Relaxed point defects in Y7Te6Ni4Sb3 (P31m)

Each is one defect in a periodic cell, named by the atoms that it adds and removes. Nearby atoms may have rearranged, and its site needn't be the most stable one. Unless it was free, the lattice is the bulk crystal's, which may come from another functional.

Te in place of one Ni atom (Ni11Sb9Te19Y21, charge +1, atomic moments summing to 0.8 μB), loosely relaxed in r2SCAN+rVV10:
60
Lattice="7.6598 0 -10.7618 -3.8299 6.6336 -10.7618 3.8299 6.6336 10.7618" pbc="T T T"
Sb 3.342 6.714 -16.029
Y 6.304 2.364 -14.282
Y -1.156 6.646 -14.289
Y 6.566 7.112 -13.634
Ni 3.718 6.781 -13.505
Te 5.053 4.687 -12.58
Te 1.311 6.655 -12.485
Te 4.759 9.023 -12.362
Y -3.787 6.656 -10.703
Y 3.739 6.662 -10.631
Te -1.203 6.591 -9.195
Te 6.38 6.685 -9.065
Te 6.529 2.24 -8.964
Te 2.523 4.469 -8.981
Te 6.367 11.035 -9.048
Te 2.452 8.759 -8.888
Y 5.15 4.453 -7.402
Y 5.095 8.851 -7.337
Y 1.119 6.595 -7.181
Y -2.42 8.64 -7.223
Ni 6.384 2.229 -6.268
Ni 2.67 4.423 -6.276
Ni 6.375 6.66 -6.231
Ni 2.599 8.81 -6.155
Ni 6.387 11.103 -6.242
Sb 3.836 2.191 -5.569
Sb 0.366 3.918 -5.477
Sb 7.656 4.407 -5.506
Te -1.518 6.084 -5.52
Sb 7.694 8.896 -5.525
Sb 3.855 11.075 -5.488
Sb 3.855 6.623 -5.383
Sb 0.142 9.073 -5.312
Y 6.561 6.667 -3.553
Y 6.186 2.42 -3.515
Y 2.599 4.27 -3.499
Y 10.086 4.404 -3.499
Y 2.588 9.001 -3.452
Y 6.271 10.939 -3.458
Ni 3.914 6.639 -2.815
Te 1.209 2.139 -1.785
Te 9.059 6.729 -1.754
Te 1.174 11.166 -1.8
Te 5.108 4.561 -1.747
Te 1.532 6.57 -1.737
Te 5.12 8.716 -1.718
Y 3.861 6.537 0.123
Te 6.456 6.483 1.628
Te 2.563 8.772 1.679
Te 2.544 4.321 1.809
Y 5.204 8.72 3.184
Y 1.297 10.976 3.232
Y 8.909 6.642 3.275
Y 5.116 4.418 3.417
Y 1.261 6.594 3.38
Ni 2.602 8.762 4.442
Ni 6.372 6.606 4.523
Ni 2.543 4.448 4.553
Sb 3.84 6.643 5.34
Ni 3.816 6.678 7.911

Te in place of one Ni atom (Ni11Sb9Te19Y21, charge -1, atomic moments summing to 0.6 μB), loosely relaxed in r2SCAN+rVV10:
60
Lattice="7.6598 0 -10.7618 -3.8299 6.6336 -10.7618 3.8299 6.6336 10.7618" pbc="T T T"
Sb 3.214 6.611 -16.011
Y 6.314 2.319 -14.277
Y -1.15 6.63 -14.29
Y 6.333 10.923 -14.288
Ni 3.671 6.587 -13.505
Te 4.977 8.7 -12.561
Te 4.878 4.424 -12.48
Te 1.294 6.631 -12.459
Y -3.772 6.628 -10.696
Y 3.749 6.625 -10.638
Te -1.168 6.646 -9.25
Te 6.403 6.618 -9.07
Te 6.404 2.234 -9.034
Te 6.469 11.024 -9
Te 2.505 4.477 -8.919
Te 2.514 8.788 -8.936
Y 5.127 4.44 -7.353
Y 5.143 8.814 -7.372
Y -2.452 4.501 -7.338
Y 1.11 6.635 -7.163
Ni 6.356 2.199 -6.269
Ni 6.358 11.048 -6.27
Ni 2.662 4.438 -6.202
Ni 6.39 6.626 -6.223
Ni 2.68 8.837 -6.235
Te -1.744 6.791 -5.648
Sb 3.842 2.2 -5.51
Sb 7.685 4.365 -5.508
Sb 7.675 8.889 -5.503
Sb 3.84 11.062 -5.529
Sb 0.211 4.189 -5.362
Sb 3.849 6.637 -5.383
Sb 0.269 9.139 -5.42
Y 6.573 6.629 -3.562
Y 6.223 2.374 -3.477
Y 2.573 4.287 -3.485
Y 2.56 8.974 -3.498
Y 6.195 10.863 -3.495
Y -1.006 6.471 -2.952
Ni 3.926 6.634 -2.813
Te 1.202 2.127 -1.791
Te 9.079 6.609 -1.787
Te 1.211 11.131 -1.788
Te 5.125 4.561 -1.728
Te 1.577 6.645 -1.668
Te 5.112 8.712 -1.732
Y 3.908 6.667 0.141
Te 2.575 4.457 1.728
Te 6.433 6.665 1.676
Te 2.565 8.875 1.765
Y 1.335 2.228 3.297
Y 5.16 4.465 3.343
Y 8.892 6.626 3.265
Y 1.271 6.645 3.414
Y 5.137 8.833 3.401
Ni 2.578 4.467 4.516
Ni 6.363 6.635 4.54
Ni 2.564 8.797 4.536
Sb 3.836 6.627 5.358
Ni 3.845 6.624 7.927

Sb in place of one Te atom (Ni32Sb25Te47Y56, charge -1), relaxed in r2SCAN+rVV10:
160
Lattice="0 -13.2672 -10.7618 0 -13.2672 10.7618 -15.3196 0 -10.7618" pbc="T T T"
Y -15.311 -13.267 -21.413
Y -14.037 -15.469 -18.084
Y -14.038 -11.062 -18.087
Ni -12.783 -13.266 -16.957
Sb -15.318 -17.691 -16.227
Sb -11.488 -15.483 -16.222
Sb -11.488 -11.055 -16.223
Sb -15.318 -8.847 -16.227
Sb -15.309 -13.269 -16.124
Sb -7.646 -13.269 -16.126
Y -12.829 -17.563 -14.265
Y -12.827 -8.97 -14.266
Y -9.013 -15.559 -14.225
Y -12.575 -13.268 -14.23
Y -9.016 -10.974 -14.225
Ni -7.634 -13.267 -13.57
Te -13.916 -19.904 -12.522
Te -10.28 -17.807 -12.513
Te -14.119 -15.38 -12.52
Te -6.411 -15.373 -12.52
Sb -10.089 -13.268 -12.508
Te -14.119 -11.158 -12.521
Te -6.412 -11.164 -12.52
Te -10.28 -8.731 -12.512
Te -13.916 -6.637 -12.521
Y -11.486 -19.903 -10.655
Y -15.311 -13.267 -10.664
Y -7.72 -13.267 -10.708
Y -11.486 -6.631 -10.655
Te -12.771 -22.126 -8.994
Te -8.92 -19.904 -8.992
Te -12.771 -17.678 -8.993
Te -5.114 -17.681 -8.993
Te -8.947 -15.494 -8.983
Te -1.274 -15.491 -8.994
Te -12.747 -13.268 -8.995
Te -5.105 -13.268 -8.991
Te -8.949 -11.04 -8.984
Te -1.276 -11.043 -8.995
Te -12.771 -8.856 -8.992
Te -5.112 -8.854 -8.992
Te -8.92 -6.631 -8.992
Te -12.772 -4.408 -8.995
Y -10.212 -22.114 -7.323
Y -14.037 -19.901 -7.33
Y -6.382 -19.905 -7.324
Y -10.21 -17.69 -7.33
Y -2.553 -17.689 -7.332
Y -14.039 -15.474 -7.331
Y -6.387 -15.471 -7.339
Y -10.206 -13.266 -7.335
Y -2.553 -13.266 -7.334
Y -14.039 -11.057 -7.333
Y -6.387 -11.061 -7.341
Y -10.21 -8.842 -7.327
Y -2.553 -8.842 -7.329
Y -14.037 -6.631 -7.33
Y -6.382 -6.627 -7.324
Y -10.212 -4.417 -7.325
Ni -8.924 -24.344 -6.196
Ni -12.756 -22.089 -6.199
Ni -5.093 -22.093 -6.198
Ni -8.959 -19.901 -6.195
Ni -1.298 -19.9 -6.201
Ni -12.753 -17.708 -6.198
Ni -5.095 -17.709 -6.2
Ni -8.922 -15.458 -6.195
Ni -1.266 -15.457 -6.201
Ni -12.787 -13.266 -6.2
Ni -5.13 -13.266 -6.197
Ni -8.922 -11.074 -6.195
Ni -1.265 -11.075 -6.201
Ni -12.753 -8.825 -6.198
Ni -5.094 -8.823 -6.201
Ni -8.959 -6.63 -6.196
Ni -1.298 -6.632 -6.201
Ni -12.755 -4.443 -6.199
Ni -5.093 -4.438 -6.198
Ni -8.924 -2.188 -6.196
Sb -7.662 -22.121 -5.454
Sb -15.317 -17.692 -5.465
Sb -7.657 -17.693 -5.46
Sb -11.486 -15.479 -5.462
Sb -3.832 -15.48 -5.465
Sb -11.486 -11.06 -5.463
Sb -3.832 -11.058 -5.466
Sb -15.317 -8.847 -5.464
Sb -7.657 -8.845 -5.46
Sb -7.661 -4.417 -5.455
Sb -11.488 -19.903 -5.366
Sb -3.828 -19.904 -5.368
Sb -15.316 -13.269 -5.369
Sb -7.658 -13.269 -5.365
Sb -11.488 -6.634 -5.367
Sb -3.828 -6.633 -5.368
Y -5.178 -22.237 -3.502
Y -8.795 -19.907 -3.503
Y -1.135 -19.896 -3.507
Y -12.834 -17.57 -3.506
Y -5.176 -17.569 -3.507
Y -9 -15.597 -3.503
Y -1.345 -15.591 -3.508
Y -12.624 -13.267 -3.507
Y -4.967 -13.267 -3.505
Y -9.002 -10.936 -3.503
Y -1.347 -10.942 -3.508
Y -12.831 -8.964 -3.506
Y -5.173 -8.964 -3.507
Y -8.795 -6.626 -3.503
Y -1.135 -6.639 -3.507
Y -5.18 -4.297 -3.502
Ni -11.488 -19.897 -2.801
Ni -3.829 -19.899 -2.802
Ni -15.314 -13.267 -2.802
Ni -7.657 -13.267 -2.797
Ni -0.002 -13.267 -2.796
Ni -11.488 -6.638 -2.802
Ni -3.829 -6.635 -2.802
Te -2.609 -22.002 -1.761
Te -6.256 -19.902 -1.753
Te -10.274 -17.794 -1.758
Te -2.615 -17.797 -1.759
Te -14.103 -15.374 -1.759
Te -6.445 -15.374 -1.756
Te -10.088 -13.269 -1.755
Te -2.434 -13.269 -1.753
Te -14.103 -11.164 -1.76
Te -6.445 -11.163 -1.758
Te -10.273 -8.743 -1.758
Te -2.616 -8.741 -1.757
Te -6.256 -6.637 -1.754
Te -2.609 -4.535 -1.762
Y -3.829 -19.9 0.107
Y -7.658 -13.267 0.114
Y -3.829 -6.634 0.107
Te -1.259 -19.902 1.767
Te -5.112 -17.676 1.768
Te -8.94 -15.489 1.768
Te -1.276 -15.492 1.767
Te -12.743 -13.268 1.766
Te -5.086 -13.267 1.757
Te -8.941 -11.045 1.767
Te -1.277 -11.042 1.766
Te -5.111 -8.859 1.769
Te -1.259 -6.633 1.767
Y -2.553 -17.69 3.429
Y -6.386 -15.47 3.437
Y -10.203 -13.266 3.448
Y -2.545 -13.266 3.426
Y -6.386 -11.062 3.435
Y -2.553 -8.842 3.431
Ni -1.26 -15.458 4.561
Ni -5.117 -13.266 4.551
Ni -1.26 -11.074 4.561
Sb -3.823 -15.48 5.294
Sb -3.823 -11.059 5.293
Y -4.956 -13.267 7.249
Y -1.343 -15.597 7.256
Y -1.345 -10.937 7.256
Te -2.419 -13.269 9.008
